Relaxed structures from a DFT study of these cases:
- an O vacancy with added 2 F near the interface of amorphous SiO2 on amorphous InGaZnO4 (model 2)
- an O vacancy near the interface of amorphous SiO2 on amorphous InGaZnO4 (model 2)

They can include metastable forms and reference structures, such as a clean host or a free molecule. Learned potentials proposed many of the starting structures, and made any amorphous part.

A periodic cell (F2Ga20In20O149Si35Zn20), relaxed in r2SCAN:
246
Lattice="11 0 0 0 11 0 0 0 26.7144" pbc="T T T"
O 6.949 1.327 0.078
In 0.039 9.024 0.074
Zn 8.986 1.065 0.153
O 3.588 9.092 0.151
O 7.17 3.839 0.471
Zn 10.622 3.46 0.57
O 6.743 6.87 0.721
Zn 5.914 0.079 1.018
O 6.871 9.426 0.956
O 9.769 10.521 0.987
Ga 2.575 10.588 1.069
Zn 2.773 7.598 1.236
O 9.882 7.8 1.373
O 9.448 2.324 1.674
Zn 2.241 2.696 1.678
O 4.058 6.252 1.679
O 4.235 0.093 1.81
O 1.498 9.234 1.76
O 0.874 4.213 1.943
O 9.004 5.216 1.94
Zn 10.927 6.343 2.047
O 1.602 0.94 2.06
In 8.613 9.201 2.296
Zn 10.557 0.792 2.395
In 7.838 3.353 2.529
In 5.8 6.713 2.597
O 1.619 6.89 2.893
O 3.451 3.355 2.964
In 2.954 5.32 3.234
O 6.543 1.955 3.348
O 7.615 7.611 3.49
Ga 4.571 10.325 3.489
O 6.737 5.072 3.612
Ga 1.688 8.659 3.557
O 8.959 10.831 3.571
Ga 8.549 5.876 3.675
O 3.591 8.789 3.663
In 0.014 3.832 3.822
O 6.37 10.183 3.772
Zn 4.786 2.452 4.009
Zn 1.928 0.933 4.111
O 10.331 6.173 4.095
O 0.213 1.812 4.194
O 9.006 3.911 4.319
O 4.511 6.346 4.423
O 3.822 0.693 4.484
Ga 7.338 0.669 4.469
O 1.005 10.133 4.493
Zn 10.152 0.297 5.075
O 1.633 4.682 5.075
Zn 6.871 8.696 5.112
Ga 5.785 5.205 5.333
Ga 3.745 7.799 5.44
O 1.823 7.898 5.48
O 4.57 3.728 5.59
O 8.604 1.342 5.685
In 0.335 6.368 5.903
O 4.997 9.102 5.979
O 6.696 6.815 6.133
F 10.321 8.34 6.07
O 6.102 1.057 6.219
Ga 2.794 3.675 6.189
Ga 1.101 9.556 6.317
O 8.016 9.684 6.306
O 2.428 1.861 6.427
In 9.004 3.244 6.407
O 7.062 4.29 6.425
In 4.225 0.174 6.53
O 0.006 0.012 6.823
O 9.618 5.305 6.902
O 4.015 6.73 7
Zn 6.126 2.76 7.249
Ga 7.846 5.883 7.278
O 2.638 9.916 7.275
Zn 7.75 0.4 7.351
Ga 0.877 1.508 7.454
O 10.849 3.04 7.493
Zn 5.598 7.818 7.469
Ga 9.003 8.898 7.606
O 1.153 6.392 7.877
O 2.69 4.203 7.959
O 7.989 2.247 8.173
Ga 2.983 6.061 8.325
F 10.962 8.873 8.258
Zn 0.076 4.736 8.421
O 8.49 7.333 8.359
O 4.405 0.606 8.623
Zn 3.253 2.54 8.898
O 8.308 10.065 8.939
O 5.33 3.121 8.965
O 7.147 5.351 8.982
O 1.623 1.367 9.134
O 5.382 8.699 9.084
In 3.523 9.703 9.167
Ga 0.612 7.569 9.494
O 2.49 7.738 9.69
O 4.172 5.828 9.782
O 10.563 6.088 9.845
Ga 8.547 2.534 9.891
Ga 5.644 4.704 9.858
Ga 8.681 5.955 9.905
O 9.936 1.348 10.17
Zn 9.659 10.45 10.29
In 5.282 1.38 10.387
In 6.935 8.915 10.414
Ga 0.639 1.899 10.578
O 9.025 4.173 10.604
O 10.983 8.944 10.771
O 3.658 2.605 10.857
O 0.982 3.678 10.973
O 7.251 1.973 11.137
O 3.275 10.48 11.056
Ga 3.711 7.048 11.194
O 8.053 7.126 11.192
O 5.885 10.604 11.361
Ga 2.692 3.841 11.713
O 5.97 4.76 11.677
O 8.482 9.739 11.759
Zn 10.492 4.652 11.88
O 5.367 7.847 11.866
In 1.475 9.968 11.892
O 0.824 0.981 12.165
O 3.001 5.617 12.242
In 9.652 8.065 12.417
O 2.772 8.196 12.425
Zn 7.004 3.387 12.566
In 7.383 0.333 12.653
O 10.793 6.36 12.675
In 6.755 6.378 12.77
In 4.361 9.667 12.756
Zn 1.43 7.034 13.272
O 2.611 3.373 13.495
O 6.142 1.981 13.587
O 8.041 4.712 13.596
O 0.34 8.963 13.565
O 10.336 3.482 13.665
O 8.937 0.712 13.893
In 0.915 2.099 13.905
O 8.185 7.514 13.915
O 2.446 10.472 13.888
O 5.654 10.571 14.148
In 3.471 5.08 14.273
O 5.285 6.229 14.393
Si 9.16 4.092 14.621
Si 1.171 9.868 14.656
Si 5.583 1.072 14.809
O 0.153 0.081 15.069
O 2.164 6.517 15.124
Si 9.506 10.98 15.181
O 4.101 1.505 15.278
O 8.975 9.474 15.346
Si 8.165 8.097 15.423
O 8.335 3.016 15.51
O 4.043 8.227 15.647
Si 5.312 7.222 15.707
O 1.593 2.47 15.768
O 9.826 5.067 15.761
O 6.592 8.167 15.818
O 1.508 8.975 15.952
O 6.562 1.179 16.107
Si 2.551 7.76 16.118
Si 3.121 2.422 16.159
O 3.863 3.983 16.169
Si 7.976 1.842 16.546
O 9.145 0.735 16.554
O 8.839 7.26 16.609
O 5.135 6.191 16.945
Si 9.38 5.835 17.118
Si 4.654 4.733 17.438
O 3.159 1.962 17.694
O 2.616 7.424 17.68
O 5.905 3.858 17.881
O 8.22 5.047 17.921
O 7.972 2.395 18.058
O 10.553 6.138 18.191
O 0.738 0.78 18.414
Si 7.39 3.811 18.536
O 3.637 4.858 18.66
Si 2.006 1.769 18.8
Si 2.58 7.903 19.224
O 1.391 3.192 19.257
O 9.855 9.762 19.266
O 2.991 9.449 19.429
Si 10.845 0.039 19.564
Si 10.858 6.545 19.736
O 1.111 7.556 19.771
O 2.875 1.073 19.985
O 7.374 3.845 20.14
O 3.616 7.041 20.096
Si 3.803 5.449 20.168
O 9.92 1.126 20.355
O 0.16 5.159 20.539
O 9.687 7.415 20.46
Si 2.551 10.583 20.514
Si 9.292 8.98 20.62
O 0.955 10.483 20.62
Si 1.274 3.983 20.664
O 5.282 5.263 20.703
O 2.686 4.693 21.048
O 7.704 9.034 20.99
Si 6.504 4.462 21.356
Si 9.388 0.589 21.799
O 0.982 2.842 21.767
O 9.825 9.979 21.847
O 7.766 0.528 21.909
O 3.194 10.406 21.956
O 5.856 3.279 22.237
O 7.389 5.499 22.184
Si 7.254 9.998 22.248
O 5.666 9.846 22.336
O 10.023 1.531 22.943
Si 4.397 10.582 22.995
Si 0.458 2.262 23.169
O 4.829 1.103 23.287
O 9.655 5.008 23.37
O 8.846 7.414 23.359
Si 8.287 5.889 23.464
Si 5.274 2.617 23.566
O 7.867 9.728 23.737
O 1.379 1.202 23.994
O 3.924 3.348 24.148
O 0.498 3.49 24.204
O 0.974 6.016 24.31
Si 8.909 8.661 24.393
O 3.911 9.912 24.37
Si 10.802 4.904 24.48
O 6.428 2.75 24.705
O 7.511 5.607 24.823
O 10.347 9.169 24.846
O 3.256 7.352 24.851
Si 2.098 6.364 25.426
Si 4.053 8.671 25.384
O 5.641 8.351 25.466
Si 1.182 1.25 25.619
Si 3.442 3.487 25.684
O 8.219 8.144 25.8
O 2.8 4.947 25.922
O 10.213 4.897 26.01
O 10.741 1.788 26.122
O 2.312 2.384 26.219
O 1.559 10.804 26.224
Si 6.319 2.781 26.322
O 4.719 3.056 26.627
Si 6.8 8.233 26.56
In 8.295 5.625 26.705
O 1.351 7.107 26.654

A periodic cell (F2Ga20In20O149Si35Zn20), relaxed in HSE06:
246
Lattice="11 0 0 0 11 0 0 0 26.7144" pbc="T T T"
O 6.934 1.288 0.049
Zn 8.988 1.048 0.127
In 0.056 9.02 0.069
O 3.617 9.101 0.113
O 7.168 3.792 0.456
Zn 10.611 3.453 0.556
O 6.767 6.839 0.7
Zn 5.896 0.006 0.944
O 6.894 9.384 0.951
O 9.784 10.515 0.97
Ga 2.591 10.598 1.046
Zn 2.812 7.604 1.207
O 9.938 7.825 1.402
O 9.428 2.31 1.642
Zn 2.245 2.731 1.667
O 4.104 6.282 1.697
O 1.539 9.234 1.734
O 4.25 0.078 1.798
O 0.845 4.208 1.932
O 8.986 5.213 1.909
O 1.621 0.958 2.025
Zn 10.966 6.334 2.027
In 8.647 9.204 2.288
Zn 10.56 0.806 2.372
In 7.862 3.357 2.528
In 5.849 6.72 2.59
O 1.661 6.889 2.879
O 3.453 3.394 2.954
In 3.011 5.356 3.252
O 6.56 2 3.375
O 7.639 7.625 3.476
Ga 1.729 8.659 3.531
Ga 4.588 10.353 3.494
O 6.771 5.094 3.616
Ga 8.58 5.884 3.645
O 8.973 10.836 3.555
O 3.621 8.815 3.664
In 0.053 3.841 3.832
O 6.381 10.209 3.785
Zn 4.785 2.482 4.012
Zn 1.938 0.915 4.05
O 10.355 6.173 4.073
O 0.238 1.821 4.17
O 9.045 3.913 4.296
Ga 7.356 0.69 4.449
O 4.548 6.377 4.423
O 3.826 0.714 4.487
O 1.03 10.132 4.452
Zn 10.162 0.32 5.068
O 1.65 4.7 5.073
Zn 6.891 8.717 5.118
Ga 5.815 5.227 5.329
Ga 3.771 7.825 5.436
O 1.854 7.913 5.449
O 4.576 3.78 5.575
O 8.606 1.354 5.674
In 0.356 6.399 5.871
O 5.017 9.124 5.986
O 6.706 6.819 6.144
F 10.391 8.372 6.074
O 6.102 1.073 6.241
Ga 2.817 3.721 6.207
Ga 1.134 9.577 6.272
O 8.058 9.685 6.313
In 9.013 3.254 6.386
O 7.084 4.294 6.418
In 4.23 0.203 6.542
O 2.49 1.91 6.49
O 0.066 0.039 6.79
O 9.624 5.32 6.863
O 4.005 6.766 7.002
Zn 7.748 0.406 7.341
Zn 6.159 2.774 7.269
Ga 7.861 5.884 7.278
O 2.654 9.922 7.267
Ga 0.903 1.538 7.447
O 10.858 3.056 7.446
Zn 5.597 7.829 7.472
Ga 8.99 8.899 7.641
O 1.139 6.435 7.846
O 2.685 4.261 7.968
O 8.015 2.254 8.175
Ga 2.972 6.117 8.335
F 10.892 8.904 8.304
Zn 0.067 4.772 8.359
O 8.488 7.324 8.359
O 4.415 0.59 8.637
Zn 3.243 2.584 8.907
O 5.326 3.134 8.968
O 7.159 5.341 8.978
O 8.275 10.061 8.957
O 1.612 1.418 9.14
O 5.375 8.693 9.1
In 3.529 9.699 9.161
Ga 0.589 7.578 9.49
O 2.471 7.723 9.679
O 4.186 5.854 9.781
O 10.554 6.086 9.818
Ga 8.549 2.531 9.902
Ga 5.646 4.72 9.856
Ga 8.677 5.951 9.915
O 9.932 1.344 10.198
Zn 9.635 10.444 10.301
In 5.282 1.386 10.375
In 6.912 8.919 10.433
Ga 0.635 1.892 10.602
O 9.023 4.171 10.613
O 10.976 8.942 10.794
O 3.675 2.613 10.865
O 0.985 3.654 11.038
O 3.246 10.441 11.047
O 7.242 1.966 11.134
Ga 3.711 7.035 11.206
O 8.041 7.124 11.196
O 5.865 10.614 11.363
Ga 2.699 3.823 11.744
O 5.99 4.77 11.672
O 8.456 9.727 11.765
Zn 10.483 4.639 11.896
O 5.361 7.847 11.883
In 1.464 9.954 11.908
O 0.834 0.971 12.184
O 3.024 5.597 12.255
In 9.636 8.061 12.419
O 2.765 8.181 12.42
Zn 6.989 3.381 12.572
In 7.363 0.325 12.653
O 10.782 6.365 12.656
In 4.346 9.661 12.739
In 6.752 6.376 12.777
Zn 1.412 7.037 13.281
O 2.619 3.375 13.525
O 6.151 1.96 13.595
O 8.033 4.689 13.624
O 0.333 8.946 13.576
O 10.324 3.454 13.681
O 8.902 0.647 13.915
In 0.919 2.103 13.911
O 8.176 7.507 13.918
O 2.434 10.445 13.89
O 5.624 10.56 14.134
In 3.47 5.085 14.286
O 5.284 6.221 14.402
Si 9.15 4.061 14.638
Si 1.161 9.853 14.663
Si 5.579 1.052 14.807
O 0.14 0.06 15.074
O 2.165 6.515 15.121
Si 9.497 10.939 15.198
O 4.106 1.507 15.276
Si 8.161 8.068 15.434
O 8.997 9.427 15.384
O 8.336 2.981 15.527
Si 5.313 7.212 15.714
O 4.045 8.213 15.656
O 1.599 2.443 15.77
O 9.83 5.028 15.773
O 6.59 8.157 15.823
O 1.511 8.964 15.957
O 6.556 1.141 16.104
Si 2.553 7.751 16.119
Si 3.125 2.417 16.158
O 3.857 3.981 16.175
O 9.133 0.697 16.567
Si 7.965 1.802 16.551
O 8.808 7.203 16.61
O 5.138 6.179 16.947
Si 9.385 5.799 17.125
Si 4.662 4.721 17.438
O 3.173 1.957 17.691
O 2.616 7.403 17.675
O 5.919 3.849 17.858
O 8.251 4.995 17.942
O 7.949 2.35 18.064
O 10.559 6.133 18.182
O 0.762 0.774 18.412
Si 7.391 3.775 18.533
O 3.665 4.845 18.672
Si 2.028 1.759 18.799
Si 2.592 7.889 19.214
O 9.881 9.758 19.25
O 1.417 3.179 19.262
O 3.001 9.434 19.405
Si 10.87 0.031 19.555
Si 10.872 6.536 19.724
O 1.129 7.537 19.764
O 2.899 1.054 19.973
O 7.356 3.817 20.133
O 3.632 7.038 20.087
Si 3.817 5.448 20.173
O 9.944 1.117 20.34
O 9.709 7.415 20.444
O 0.17 5.15 20.52
Si 2.573 10.565 20.494
Si 9.316 8.978 20.598
O 0.978 10.472 20.608
Si 1.287 3.982 20.658
O 5.287 5.266 20.725
O 2.691 4.702 21.045
O 7.731 9.032 20.966
Si 6.511 4.452 21.351
Si 9.409 0.583 21.78
O 0.993 2.851 21.766
O 9.845 9.976 21.824
O 7.792 0.52 21.891
O 3.228 10.373 21.926
O 5.871 3.273 22.235
O 7.416 5.485 22.157
Si 7.29 9.99 22.228
O 5.704 9.839 22.314
O 10.038 1.525 22.923
Si 4.428 10.565 22.962
Si 0.464 2.263 23.159
O 4.835 1.091 23.25
O 8.854 7.405 23.345
O 9.67 5.013 23.358
Si 8.299 5.882 23.442
Si 5.281 2.598 23.549
O 7.903 9.721 23.717
O 1.386 1.208 23.983
O 3.934 3.328 24.128
O 0.49 3.484 24.198
O 0.99 6.001 24.306
O 3.954 9.894 24.337
Si 8.93 8.646 24.381
Si 10.808 4.903 24.472
O 6.429 2.718 24.691
O 7.512 5.594 24.79
O 3.276 7.347 24.822
O 10.366 9.139 24.846
Si 2.124 6.359 25.403
Si 4.08 8.66 25.355
O 5.663 8.329 25.458
Si 1.192 1.26 25.606
Si 3.456 3.481 25.659
O 8.238 8.131 25.784
O 2.841 4.951 25.893
O 10.205 4.897 25.993
O 10.751 1.782 26.11
O 2.313 2.401 26.199
O 1.582 10.818 26.205
Si 6.314 2.741 26.305
Si 6.825 8.201 26.545
O 4.721 3.035 26.604
O 1.389 7.102 26.634
In 8.267 5.559 26.67
